Relaxed structures from a DFT study of Mn substituting for Si at the Σ11 (113)[1-10] symmetric tilt grain boundary in fluorite CoSi2

They can include metastable forms and reference structures, such as a clean host or a free molecule. Learned potentials proposed many of the starting structures, and made any amorphous part.

A periodic cell (60 Co, 1 Mn and 119 Si atoms, net moment 5.7 μB), relaxed in r2SCAN with the first 26 atoms held:
180
Lattice="9.3966 6.233 0 -5.638 6.233 0 0 0 24.167" pbc="T T T"
Si -1.751 3.025 0.036
Si 1.753 2.995 0.038
Si 3.632 9.229 0.038
Si 0.128 9.258 0.036
Si -3.774 4.719 1.103
Si 3.744 4.719 1.103
Si 0.012 4.784 1.135
Si 1.891 11.017 1.135
Si -1.89 6.442 1.382
Si 5.627 6.442 1.382
Si 0.009 0.153 1.489
Si 1.889 6.386 1.489
Si 1.903 6.186 22.574
Si 3.783 12.419 22.574
Si -1.891 6.326 22.694
Si 5.626 6.326 22.694
Co -0.003 2.228 22.853
Co 1.876 8.461 22.853
Si -3.765 4.527 23.04
Si 3.752 4.527 23.04
Si -0.001 4.692 23.037
Si 1.878 10.925 23.037
Co -3.831 6.83 24.094
Co 3.687 6.83 24.094
Co 0.06 6.886 24.142
Co 7.578 6.886 24.142
Co -1.873 4.108 2.03
Co 5.645 4.111 2.033
Co 1.87 4.046 2.054
Co 3.749 10.278 2.053
Si 1.88 1.767 2.285
Si 0.001 8.033 2.284
Si 3.765 7.999 2.285
Si 7.514 8.031 2.282
Si -0.012 3.491 3.287
Si 3.769 3.492 3.274
Si 1.869 9.726 3.29
Si 5.647 9.722 3.273
Co -1.876 7.443 3.445
Co -0.007 1.214 3.477
Co 1.882 7.448 3.475
Co 5.643 7.441 3.451
Si -1.878 5.199 4.05
Si 1.881 5.193 4.047
Si 3.755 11.425 4.045
Si 5.641 5.199 4.056
Si -3.755 6.876 4.706
Si -0.002 6.888 4.725
Si 3.766 6.881 4.722
Si 7.511 6.891 4.742
Co -3.76 4.628 5.247
Co -0.001 4.636 5.256
Co 3.761 4.632 5.254
Co 1.88 10.871 5.264
Si -0.013 2.33 5.544
Si -1.872 8.557 5.534
Si 1.887 8.563 5.543
Si 5.645 8.554 5.545
Si -1.883 4.056 6.43
Si 1.88 4.056 6.428
Si 5.637 4.063 6.442
Si 3.759 10.292 6.431
Co 1.869 1.741 6.698
Co 0.014 7.991 6.732
Co 3.762 7.981 6.724
Co 7.516 7.992 6.762
Si -3.769 5.731 7.243
Si 0.019 5.737 7.247
Si 3.751 5.734 7.257
Si 7.522 5.738 7.26
Si 0.006 1.19 7.947
Si -1.88 7.403 7.877
Si 1.886 7.428 7.951
Si 5.631 7.425 7.957
Co -1.878 5.178 8.486
Co 1.884 5.181 8.513
Co 5.627 5.189 8.511
Co 3.761 11.412 8.517
Si -1.882 2.893 8.734
Si 1.883 2.853 8.656
Si 0.004 9.123 8.712
Si 3.763 9.093 8.672
Si -3.677 4.607 9.69
Si -0.073 4.616 9.671
Si 3.85 4.551 9.749
Si 1.8 10.869 9.69
Co -1.89 8.436 9.875
Co 0.025 2.328 9.991
Co 5.619 8.538 10.002
Co 1.903 8.585 9.993
Si -0.006 0.071 10.505
Si 1.866 6.298 10.504
Si -1.871 6.14 10.598
Si 5.644 6.173 10.607
Co 1.85 4 10.75
Co 3.76 10.249 10.767
Si 1.925 1.59 10.944
Si 3.76 7.817 10.938
Si -0.011 7.914 10.924
Si 7.522 7.951 10.954
Co -3.827 5.612 12.043
Co 0.062 5.648 12.007
Co 3.689 5.732 12.034
Co 7.59 5.666 12.012
Mn 3.848 3.212 12.106
Si 0.091 3.257 12.116
Si 1.994 9.503 12.117
Si 5.517 9.465 12.116
Si 1.899 1.501 13.223
Si 3.744 7.743 13.226
Si -0.019 7.763 13.193
Si 7.528 7.772 13.19
Si -1.869 6.017 13.427
Si 5.634 6.059 13.479
Si 1.875 6.104 13.557
Si 3.757 12.351 13.564
Co 0.011 2.207 14.138
Co 5.636 8.402 14.124
Co 1.875 8.456 14.131
Co -1.881 8.255 14.256
Si 3.749 4.395 14.359
Si -3.761 4.472 14.363
Si 0.001 4.49 14.359
Si 1.867 10.737 14.363
Si -1.883 2.772 15.363
Si 1.885 2.754 15.396
Si 0 8.985 15.389
Si 3.762 8.997 15.377
Co 5.627 5.041 15.545
Co -1.883 5.06 15.529
Co 1.881 5.041 15.562
Co 3.757 11.278 15.559
Si 0.001 1.064 16.136
Si 1.878 7.297 16.128
Si 5.634 7.287 16.133
Si -1.88 7.271 16.247
Si -3.763 5.589 16.834
Si 0.006 5.6 16.813
Si 3.761 5.591 16.823
Si 7.508 5.608 16.807
Co 3.76 7.849 17.344
Co 7.514 7.862 17.334
Co 1.866 1.611 17.378
Co 0.013 7.849 17.373
Si -1.887 3.934 17.635
Si 1.879 3.924 17.645
Si 5.635 3.929 17.639
Si 3.762 10.158 17.638
Si -0.013 2.196 18.527
Si -1.877 8.425 18.548
Si 1.891 8.427 18.527
Si 5.638 8.418 18.527
Co -0.004 4.505 18.816
Co 3.758 4.488 18.85
Co 1.882 10.738 18.811
Co -3.759 4.484 18.852
Si 3.752 6.743 19.337
Si 7.522 6.747 19.33
Si -3.772 6.737 19.358
Si 0.011 6.743 19.355
Si -1.876 5.054 20.047
Si 1.875 5.056 20.038
Si 5.645 5.056 20.039
Si 3.752 11.288 20.04
Co -0.006 1.071 20.597
Co -1.878 7.292 20.599
Co 1.884 7.303 20.598
Co 5.641 7.292 20.591
Si -0.01 3.389 20.764
Si 3.764 3.352 20.829
Si 1.873 9.622 20.762
Si 5.643 9.582 20.826
Si 1.95 1.625 21.771
Si -0.079 7.88 21.787
Si 3.833 7.858 21.77
Si 7.435 7.879 21.787
Co 1.85 3.91 22.081
Co -1.855 3.959 22.098
Co 5.663 3.962 22.095
Co 3.729 10.142 22.083

A slab (60 Co, 1 Mn and 119 Si atoms, net moment 4.6 μB), relaxed in r2SCAN with the first 26 atoms held:
180
Lattice="9.3966 6.233 0 -5.638 6.233 0 0 0 36.9" pbc="T T F"
Si 1.898 6.158 16.86
Si 3.777 12.391 16.86
Si -1.894 6.297 16.988
Si 5.623 6.297 16.988
Co -0.006 2.196 17.152
Co 1.874 8.429 17.152
Si -3.769 4.502 17.34
Si 3.748 4.502 17.34
Si -0.004 4.662 17.339
Si 1.875 10.895 17.339
Co -3.834 6.801 18.39
Co 3.683 6.801 18.39
Co 0.057 6.857 18.439
Co 7.574 6.857 18.439
Si -1.757 2.994 18.504
Si 1.75 2.966 18.503
Si 0.123 9.226 18.504
Si 3.63 9.199 18.503
Si -3.775 4.689 19.567
Si 3.742 4.689 19.567
Si 0.009 4.753 19.599
Si 1.889 10.986 19.599
Si -1.894 6.41 19.857
Si 5.624 6.41 19.857
Si 0.006 0.122 19.954
Si 1.886 6.355 19.954
Si 0.074 3.265 6.453
Co 0.002 5.479 6.866
Si -1.83 2.033 7.177
Si -0.012 7.688 7.159
Si 1.781 1.767 7.259
Mn 5.571 3.829 7.359
Si 3.763 7.838 7.356
Si 5.581 6.158 7.736
Si 1.857 6.132 7.969
Si -5.328 6.243 8.044
Si -1.798 6.161 8.006
Co -1.909 8.433 8.3
Co 1.875 8.429 8.278
Co 5.69 8.381 8.344
Co -0.057 2.167 8.623
Si 3.642 4.475 8.714
Si 1.932 10.598 8.721
Si -3.752 4.394 8.763
Si -0.006 4.431 8.833
Co 7.551 6.659 8.981
Si -0.011 8.929 9.625
Si 3.758 8.98 9.588
Si -1.917 2.849 9.664
Si 1.895 2.76 9.656
Co 5.66 5.028 9.829
Co 3.731 11.279 9.917
Co 1.877 5.038 9.989
Co -1.935 5.067 9.973
Si 1.867 7.3 10.338
Si -1.896 7.324 10.363
Si 5.559 7.272 10.375
Si 0.086 1.036 10.529
Si 3.778 5.576 11.148
Si 7.485 5.514 11.179
Si -3.776 5.586 11.205
Si -0.018 5.603 11.159
Co 7.486 7.776 11.532
Co 3.736 7.85 11.577
Co -0.004 7.852 11.586
Co 1.925 1.615 11.658
Si 5.623 3.902 11.93
Si -1.897 3.87 11.988
Si 1.885 3.891 11.991
Si 3.759 10.114 11.963
Si -0.012 2.167 12.809
Si -1.855 8.403 12.843
Si 1.868 8.391 12.805
Si 5.627 8.38 12.804
Co -0.017 4.458 13.13
Co 1.872 10.689 13.131
Co -3.767 4.433 13.172
Co 3.772 4.468 13.161
Si -3.755 6.709 13.638
Si 0 6.72 13.602
Si 3.745 6.73 13.594
Si 7.512 6.712 13.608
Si 1.872 5.029 14.338
Si 5.645 5.028 14.35
Si 3.743 11.254 14.348
Si -1.883 5.033 14.359
Co -0.017 1.044 14.867
Co -1.873 7.267 14.892
Co 1.873 7.275 14.875
Co 5.639 7.264 14.866
Si 3.766 3.322 15.132
Si -0.012 3.354 15.075
Si 5.637 9.544 15.139
Si 1.869 9.581 15.07
Si 3.824 7.827 16.049
Si 1.944 1.597 16.056
Si 7.431 7.847 16.079
Si -0.079 7.85 16.081
Co -1.859 3.926 16.4
Co 1.848 3.88 16.378
Co 5.66 3.933 16.399
Co 3.726 10.111 16.385
Co 1.869 4.015 20.517
Co -1.876 4.078 20.498
Co 5.64 4.078 20.498
Co 3.748 10.249 20.517
Si 1.879 1.738 20.76
Si -0.006 7.999 20.758
Si 3.758 7.971 20.759
Si 7.512 8 20.758
Si -0.013 3.453 21.745
Si 3.764 3.458 21.744
Si 1.867 9.686 21.745
Si 5.643 9.691 21.744
Co -0.004 1.18 21.95
Co -1.882 7.414 21.931
Co 1.876 7.413 21.949
Co 5.636 7.414 21.931
Si -1.887 5.17 22.52
Si 1.877 5.163 22.509
Si 5.63 5.17 22.52
Si 3.756 11.396 22.509
Si -3.758 6.848 23.203
Si 3.76 6.848 23.203
Si -0.006 6.861 23.22
Si 7.511 6.861 23.221
Co -3.765 4.593 23.724
Co -0.001 4.601 23.704
Co 3.753 4.593 23.724
Co 1.878 10.834 23.704
Si -0.01 2.301 24.013
Si -1.891 8.521 24.029
Si 1.87 8.534 24.013
Si 5.626 8.521 24.029
Si -1.874 4.027 24.89
Si 1.869 4.009 24.887
Si 5.643 4.027 24.89
Si 3.748 10.242 24.887
Co 1.844 1.704 25.224
Co 3.723 7.937 25.224
Co 0.012 7.975 25.238
Co 7.529 7.976 25.238
Si -3.77 5.705 25.711
Si 0.033 5.728 25.675
Si 3.747 5.705 25.711
Si 7.55 5.728 25.675
Si -1.886 7.407 26.418
Si 5.631 7.407 26.418
Si -0.024 1.167 26.505
Si 1.856 7.4 26.505
Co 1.842 5.125 26.946
Co -1.815 5.177 26.904
Co 5.702 5.177 26.904
Co 3.721 11.358 26.946
Si 1.808 2.824 27.175
Si -1.876 2.875 27.232
Si 0.004 9.108 27.232
Si 3.688 9.057 27.175
Si -3.681 4.613 28.012
Si 3.836 4.613 28.012
Si -0.068 4.551 28.166
Si 1.812 10.784 28.166
Co -1.944 8.599 28.337
Co 5.573 8.599 28.337
Co -0.043 2.299 28.575
Co 1.837 8.532 28.575
Si 0.01 0.06 28.933
Si -1.862 6.331 28.938
Si 1.89 6.294 28.933
Si 5.656 6.331 28.938
Co 1.913 3.967 29.229
Co 3.792 10.2 29.229
Si 1.911 1.694 29.65
Si 3.791 7.928 29.65
Si -0.124 8.046 29.569
Si 7.393 8.046 29.569
Co -3.762 5.687 29.964
Co 3.756 5.687 29.964
Si 3.923 3.505 30.415
Si 5.802 9.738 30.415

A slab (60 Co, 1 Mn and 119 Si atoms, net moment 6.1 μB), relaxed in r2SCAN with the first 26 atoms held:
180
Lattice="9.3966 6.233 0 -5.638 6.233 0 0 0 36.9" pbc="T T F"
Si 1.898 6.158 16.86
Si 3.777 12.391 16.86
Si -1.894 6.297 16.988
Si 5.623 6.297 16.988
Co -0.006 2.196 17.152
Co 1.874 8.429 17.152
Si -3.769 4.502 17.34
Si 3.748 4.502 17.34
Si -0.004 4.662 17.339
Si 1.875 10.895 17.339
Co -3.834 6.801 18.39
Co 3.683 6.801 18.39
Co 0.057 6.857 18.439
Co 7.574 6.857 18.439
Si -1.757 2.994 18.504
Si 1.75 2.966 18.503
Si 0.123 9.226 18.504
Si 3.63 9.199 18.503
Si -3.775 4.689 19.567
Si 3.742 4.689 19.567
Si 0.009 4.753 19.599
Si 1.889 10.986 19.599
Si -1.894 6.41 19.857
Si 5.624 6.41 19.857
Si 0.006 0.122 19.954
Si 1.886 6.355 19.954
Si 0.132 3.255 6.484
Co 0.05 5.493 6.854
Si -1.694 1.927 7.196
Si -0.026 7.684 7.195
Si 3.636 8.087 7.246
Si 1.72 1.62 7.314
Co 7.07 6.024 7.324
Mn 5.644 3.85 7.425
Si 4.904 6.15 7.767
Si -1.826 6.124 7.976
Si 1.873 6.186 7.991
Si 9.351 6.277 8.025
Co 5.646 8.324 8.218
Co -1.917 8.38 8.301
Co 1.804 8.445 8.359
Co 0.003 2.266 8.688
Si -3.76 4.338 8.724
Si 3.612 4.364 8.757
Si -0.001 4.472 8.811
Si 2.014 10.638 8.774
Si -1.966 2.728 9.624
Si -0.052 8.918 9.649
Si 3.776 8.951 9.58
Si 1.925 2.724 9.676
Co 5.615 5.028 9.794
Co -1.939 5.003 9.944
Co 3.828 11.21 9.937
Co 1.88 5.033 9.979
Si 5.633 7.265 10.323
Si -1.897 7.268 10.364
Si 1.864 7.295 10.371
Si 0.006 0.979 10.488
Si 7.493 5.556 11.09
Si -3.758 5.577 11.206
Si -0.029 5.585 11.154
Si 3.783 5.572 11.157
Co -0.018 7.837 11.6
Co 3.761 7.827 11.564
Co 7.474 7.801 11.605
Co 1.905 1.592 11.652
Si 5.63 3.905 11.912
Si -1.899 3.864 11.981
Si 1.882 3.88 11.99
Si 3.771 10.107 11.964
Si -0.018 2.158 12.808
Si -1.871 8.398 12.841
Si 1.877 8.394 12.789
Si 5.619 8.387 12.818
Co -0.012 4.462 13.129
Co 1.868 10.706 13.095
Co -3.764 4.442 13.189
Co 3.773 4.461 13.155
Si -3.762 6.706 13.642
Si 0.003 6.719 13.608
Si 3.749 6.726 13.594
Si 7.512 6.715 13.623
Si 1.875 5.03 14.335
Si 5.646 5.027 14.342
Si 3.737 11.256 14.339
Si -1.878 5.029 14.357
Co -0.01 1.042 14.879
Co -1.874 7.266 14.891
Co 1.878 7.282 14.871
Co 5.63 7.261 14.881
Si 1.868 9.592 15.049
Si 3.768 3.322 15.129
Si -0.011 3.351 15.069
Si 5.639 9.541 15.141
Si 1.947 1.597 16.062
Si 3.823 7.827 16.058
Si 7.432 7.849 16.075
Si -0.078 7.852 16.078
Co -1.858 3.927 16.402
Co 1.848 3.881 16.377
Co 5.662 3.931 16.398
Co 3.722 10.112 16.381
Co 1.869 4.016 20.517
Co -1.876 4.078 20.499
Co 5.641 4.079 20.498
Co 3.748 10.249 20.517
Si 1.878 1.738 20.76
Si -0.006 8 20.758
Si 3.758 7.971 20.759
Si 7.511 8 20.757
Si -0.013 3.453 21.745
Si 3.764 3.459 21.744
Si 1.867 9.686 21.745
Si 5.643 9.692 21.744
Co -0.004 1.18 21.95
Co -1.882 7.415 21.931
Co 1.876 7.413 21.95
Co 5.636 7.415 21.93
Si -1.888 5.171 22.52
Si 1.877 5.164 22.509
Si 5.63 5.171 22.52
Si 3.756 11.396 22.509
Si -3.758 6.849 23.203
Si 3.76 6.848 23.203
Si -0.007 6.861 23.22
Si 7.511 6.861 23.221
Co -3.765 4.593 23.724
Co -0.001 4.601 23.704
Co 3.752 4.593 23.724
Co 1.878 10.834 23.704
Si -0.01 2.301 24.013
Si -1.891 8.521 24.03
Si 1.87 8.535 24.013
Si 5.626 8.521 24.029
Si -1.874 4.027 24.89
Si 1.869 4.009 24.887
Si 5.643 4.027 24.89
Si 3.748 10.242 24.887
Co 1.843 1.705 25.224
Co 3.723 7.938 25.224
Co 0.012 7.976 25.238
Co 7.529 7.976 25.238
Si -3.77 5.705 25.711
Si 0.033 5.728 25.675
Si 3.747 5.705 25.711
Si 7.55 5.728 25.675
Si -1.886 7.408 26.418
Si 5.631 7.408 26.418
Si -0.024 1.167 26.505
Si 1.855 7.4 26.505
Co 1.842 5.126 26.947
Co -1.815 5.177 26.904
Co 5.702 5.177 26.904
Co 3.721 11.359 26.946
Si 1.808 2.824 27.175
Si -1.876 2.875 27.232
Si 0.004 9.108 27.232
Si 3.688 9.057 27.175
Si -3.681 4.613 28.012
Si 3.836 4.612 28.012
Si -0.068 4.551 28.167
Si 1.812 10.785 28.167
Co -1.944 8.599 28.337
Co 5.573 8.599 28.337
Co -0.043 2.299 28.575
Co 1.837 8.533 28.575
Si 0.009 0.06 28.933
Si -1.862 6.33 28.938
Si 1.889 6.294 28.933
Si 5.655 6.331 28.938
Co 1.913 3.967 29.23
Co 3.792 10.2 29.229
Si 1.911 1.694 29.649
Si 3.79 7.928 29.65
Si -0.124 8.046 29.569
Si 7.393 8.046 29.569
Co -3.762 5.688 29.964
Co 3.755 5.688 29.963
Si 3.924 3.505 30.415
Si 5.802 9.738 30.415

A slab (60 Co and 120 Si atoms, net moment 2.2 μB), relaxed in r2SCAN with the first 26 atoms held:
180
Lattice="9.3966 6.233 0 -5.638 6.233 0 0 0 36.9" pbc="T T F"
Si 1.898 6.158 16.86
Si 3.777 12.391 16.86
Si -1.894 6.297 16.988
Si 5.623 6.297 16.988
Co -0.006 2.196 17.152
Co 1.874 8.429 17.152
Si -3.769 4.502 17.34
Si 3.748 4.502 17.34
Si -0.004 4.662 17.339
Si 1.875 10.895 17.339
Co -3.834 6.801 18.39
Co 3.683 6.801 18.39
Co 0.057 6.857 18.439
Co 7.574 6.857 18.439
Si -1.757 2.994 18.504
Si 1.75 2.966 18.503
Si 0.123 9.226 18.504
Si 3.63 9.199 18.503
Si -3.775 4.689 19.567
Si 3.742 4.689 19.567
Si 0.009 4.753 19.599
Si 1.889 10.986 19.599
Si -1.894 6.41 19.857
Si 5.624 6.41 19.857
Si 0.006 0.122 19.954
Si 1.886 6.355 19.954
Si 0.086 3.215 6.473
Co 0.007 5.462 6.845
Si -0.016 7.632 7.216
Si 7.684 8.02 7.232
Si 3.67 8.194 7.193
Si 1.784 1.648 7.301
Co 6.938 5.818 7.319
Si 0.086 10.028 7.393
Si 4.858 6.2 7.832
Si -1.886 6.165 7.919
Si 1.84 6.137 7.986
Si 9.304 6.209 8.044
Co 5.645 8.329 8.223
Co 1.801 8.449 8.306
Co -1.823 8.514 8.259
Co 0.032 2.185 8.63
Si -3.788 4.34 8.724
Si -0.023 4.422 8.813
Si 3.578 4.441 8.807
Si 2.027 10.631 8.868
Si -1.93 2.736 9.602
Si 3.778 8.935 9.586
Si 1.92 2.744 9.653
Co 5.627 5.02 9.74
Si -0.012 8.909 9.673
Co -1.968 5.035 9.897
Co 1.835 5.048 10.01
Co 3.828 11.194 9.99
Si -1.892 7.295 10.325
Si 5.639 7.272 10.335
Si 1.866 7.295 10.368
Si 0.011 0.978 10.487
Si -0.067 5.588 11.148
Si 7.496 5.569 11.121
Si -3.754 5.584 11.217
Si 3.769 5.562 11.162
Co 1.919 1.605 11.632
Co -0.022 7.839 11.601
Co 3.761 7.818 11.564
Co 7.479 7.812 11.595
Si 5.626 3.909 11.915
Si -1.904 3.877 11.954
Si 1.878 3.883 11.993
Si 3.772 10.092 11.992
Si -0.011 2.161 12.799
Si -1.87 8.399 12.844
Si 1.876 8.389 12.792
Si 5.622 8.387 12.817
Co -0.022 4.463 13.126
Co 1.861 10.703 13.102
Co -3.759 4.443 13.192
Co 3.774 4.459 13.159
Si -3.76 6.714 13.632
Si 0.002 6.72 13.61
Si 3.748 6.725 13.598
Si 7.513 6.719 13.62
Si 1.871 5.028 14.334
Si 3.737 11.257 14.34
Si -1.88 5.029 14.359
Si 5.644 5.028 14.351
Co -0.008 1.045 14.874
Co -1.875 7.265 14.891
Co 1.878 7.28 14.872
Co 5.629 7.262 14.88
Si 3.768 3.321 15.131
Si -0.013 3.353 15.068
Si 5.639 9.541 15.142
Si 1.867 9.59 15.054
Si 1.946 1.597 16.058
Si 3.822 7.828 16.058
Si 7.433 7.849 16.072
Si -0.077 7.851 16.076
Co -1.857 3.927 16.404
Co 1.847 3.882 16.376
Co 5.662 3.93 16.4
Co 3.723 10.114 16.381
Co 1.869 4.016 20.517
Co -1.876 4.078 20.499
Co 5.641 4.078 20.498
Co 3.748 10.249 20.517
Si 1.878 1.738 20.76
Si -0.006 8 20.758
Si 3.758 7.971 20.759
Si 7.511 8 20.758
Si -0.013 3.453 21.745
Si 3.764 3.459 21.744
Si 1.866 9.686 21.745
Si 5.643 9.692 21.745
Co -0.004 1.18 21.95
Co -1.882 7.414 21.931
Co 1.876 7.413 21.95
Co 5.636 7.414 21.931
Si -1.887 5.17 22.521
Si 1.877 5.163 22.509
Si 5.63 5.17 22.52
Si 3.756 11.396 22.51
Si -3.758 6.848 23.203
Si 3.76 6.848 23.203
Si -0.006 6.861 23.221
Si 7.511 6.861 23.221
Co -3.765 4.593 23.724
Co -0.001 4.601 23.704
Co 3.753 4.593 23.724
Co 1.878 10.834 23.704
Si -0.01 2.301 24.013
Si -1.891 8.521 24.03
Si 1.87 8.534 24.013
Si 5.626 8.521 24.03
Si -1.874 4.027 24.89
Si 1.869 4.009 24.887
Si 5.643 4.027 24.89
Si 3.748 10.242 24.887
Co 1.843 1.704 25.224
Co 3.723 7.937 25.224
Co 0.012 7.976 25.238
Co 7.529 7.976 25.238
Si -3.77 5.705 25.711
Si 0.033 5.728 25.675
Si 3.747 5.705 25.711
Si 7.55 5.728 25.675
Si -1.886 7.408 26.418
Si 5.631 7.408 26.418
Si -0.024 1.167 26.505
Si 1.855 7.4 26.505
Co 1.842 5.126 26.946
Co -1.815 5.177 26.904
Co 5.702 5.177 26.904
Co 3.721 11.359 26.947
Si 1.808 2.824 27.175
Si -1.876 2.875 27.232
Si 0.004 9.108 27.232
Si 3.687 9.057 27.175
Si -3.681 4.613 28.012
Si 3.836 4.613 28.012
Si -0.068 4.551 28.167
Si 1.812 10.784 28.167
Co -1.944 8.599 28.337
Co 5.573 8.6 28.337
Co -0.043 2.299 28.575
Co 1.836 8.532 28.575
Si 0.01 0.061 28.933
Si -1.862 6.331 28.938
Si 1.891 6.294 28.933
Si 5.656 6.331 28.938
Co 1.912 3.968 29.229
Co 3.792 10.201 29.229
Si -0.124 8.048 29.57
Si 7.393 8.046 29.569
Si 1.911 1.695 29.65
Si 3.791 7.928 29.651
Co -3.762 5.688 29.964
Co 3.756 5.687 29.965
Si 3.923 3.505 30.415
Si 5.802 9.738 30.415

A slab (60 Co, 1 Mn and 119 Si atoms, net moment 4.4 μB), relaxed in r2SCAN with the first 26 atoms held:
180
Lattice="9.3966 6.233 0 -5.638 6.233 0 0 0 36.9" pbc="T T F"
Si 1.898 6.158 16.86
Si 3.777 12.391 16.86
Si -1.894 6.297 16.988
Si 5.623 6.297 16.988
Co -0.006 2.196 17.152
Co 1.874 8.429 17.152
Si -3.769 4.502 17.34
Si 3.748 4.502 17.34
Si -0.004 4.662 17.339
Si 1.875 10.895 17.339
Co -3.834 6.801 18.39
Co 3.683 6.801 18.39
Co 0.057 6.857 18.439
Co 7.574 6.857 18.439
Si -1.757 2.994 18.504
Si 1.75 2.966 18.503
Si 0.123 9.226 18.504
Si 3.63 9.199 18.503
Si -3.775 4.689 19.567
Si 3.742 4.689 19.567
Si 0.009 4.753 19.599
Si 1.889 10.986 19.599
Si -1.894 6.41 19.857
Si 5.624 6.41 19.857
Si 0.006 0.122 19.954
Si 1.886 6.355 19.954
Si -0.045 3.308 6.502
Si 1.834 9.541 6.502
Co 0.043 5.592 6.836
Co 7.56 5.592 6.836
Si 0.108 7.9 7.226
Si 7.625 7.9 7.226
Si 1.734 1.738 7.258
Si 3.613 7.971 7.258
Si -1.783 6.137 7.972
Si 5.734 6.137 7.972
Si -5.604 6.228 7.971
Si 1.913 6.227 7.971
Co -1.922 8.365 8.243
Co 5.595 8.365 8.243
Co -0.018 2.237 8.615
Co 1.861 8.47 8.615
Si -3.781 4.382 8.699
Si 3.737 4.383 8.698
Si 0.026 4.477 8.771
Si 1.906 10.71 8.771
Si -1.976 2.722 9.588
Si 1.931 2.734 9.623
Si -0.096 8.956 9.588
Si 3.81 8.967 9.623
Co -1.923 5.003 9.905
Co 1.917 5.003 9.946
Co 5.595 5.003 9.905
Co 3.797 11.236 9.946
Si -1.897 7.276 10.334
Si 5.621 7.275 10.334
Si -0.006 0.995 10.457
Si 1.873 7.229 10.457
Si -0.017 5.571 11.12
Si 7.501 5.571 11.12
Si -3.75 5.572 11.176
Si 3.768 5.572 11.176
Co 1.9 1.593 11.616
Co -0.039 7.819 11.599
Co 3.779 7.826 11.616
Co 7.478 7.818 11.599
Si -1.896 3.874 11.955
Si 1.89 3.88 11.966
Si 5.622 3.873 11.955
Si 3.769 10.113 11.966
Si -0.014 2.16 12.794
Si -1.883 8.397 12.834
Si 1.866 8.393 12.794
Si 5.634 8.397 12.834
Co -0.008 4.467 13.11
Co 1.871 10.7 13.11
Co -3.758 4.453 13.177
Co 3.759 4.452 13.177
Si -3.767 6.714 13.621
Si 0 6.716 13.613
Si 3.751 6.714 13.621
Si 7.517 6.715 13.613
Si -1.875 5.024 14.346
Si 1.865 5.026 14.338
Si 5.642 5.024 14.346
Si 3.744 11.259 14.338
Co -0.007 1.048 14.874
Co -1.88 7.261 14.885
Co 1.873 7.281 14.874
Co 5.637 7.261 14.885
Si 3.762 3.315 15.136
Si -0.011 3.357 15.059
Si 5.642 9.548 15.136
Si 1.868 9.591 15.059
Si 1.945 1.595 16.057
Si 3.825 7.828 16.057
Si -0.081 7.85 16.076
Si 7.436 7.85 16.075
Co -1.856 3.929 16.399
Co 1.845 3.879 16.38
Co 5.661 3.929 16.399
Co 3.724 10.113 16.38
Co 1.869 4.016 20.517
Co -1.876 4.078 20.498
Co 5.641 4.079 20.498
Co 3.748 10.249 20.517
Si 1.879 1.738 20.759
Si -0.004 8 20.759
Si 3.758 7.97 20.762
Si 7.511 7.999 20.758
Si -0.013 3.452 21.745
Si 3.765 3.459 21.743
Si 1.866 9.687 21.747
Si 5.643 9.69 21.744
Co -0.003 1.179 21.948
Co -1.88 7.416 21.93
Co 5.636 7.414 21.932
Co 1.877 7.414 21.953
Si -1.887 5.173 22.517
Si 1.878 5.166 22.507
Si 5.631 5.172 22.52
Si 3.755 11.396 22.509
Si -3.758 6.849 23.202
Si -0.006 6.864 23.223
Si 3.761 6.853 23.213
Si 7.512 6.861 23.222
Co -3.764 4.593 23.718
Co -0.002 4.603 23.702
Co 3.753 4.595 23.719
Co 1.876 10.834 23.706
Si -0.012 2.301 24.013
Si -1.884 8.524 24.028
Si 1.873 8.534 24.019
Si 5.625 8.521 24.034
Si -1.877 4.03 24.884
Si 1.872 4.017 24.882
Si 5.639 4.029 24.892
Si 3.75 10.245 24.885
Co 1.85 1.71 25.218
Co 3.733 7.948 25.235
Co 0.013 7.976 25.245
Co 7.523 7.977 25.233
Si -3.774 5.712 25.699
Si 0.032 5.729 25.673
Si 3.757 5.709 25.712
Si 7.533 5.73 25.682
Si -1.888 7.424 26.434
Si -0.022 1.172 26.495
Si 1.866 7.412 26.503
Si 5.643 7.403 26.467
Co 1.856 5.144 26.933
Co 5.683 5.149 26.904
Co -1.825 5.187 26.895
Co 3.719 11.36 26.93
Si 1.839 2.841 27.15
Si -1.884 2.886 27.214
Si 0.01 9.101 27.236
Si 3.71 9.059 27.193
Si -3.696 4.63 28
Si 3.839 4.694 28.099
Si 1.825 10.77 28.141
Si -0.082 4.58 28.151
Co -1.937 8.633 28.372
Co 5.597 8.626 28.393
Co -0.019 2.341 28.528
Co 1.859 8.517 28.595
Si -0.075 0.084 28.93
Si 1.774 6.285 28.896
Si -1.893 6.356 28.911
Mn 5.68 6.263 29.131
Co 1.877 3.954 29.189
Co 3.803 10.222 29.237
Si 7.454 8.125 29.544
Si -0.12 8.072 29.562
Si 1.878 1.722 29.667
Si 3.829 7.955 29.707
Co -3.807 5.735 29.938
Co 3.52 5.747 30.129
Si 3.9 3.57 30.406
Si 5.825 9.811 30.43
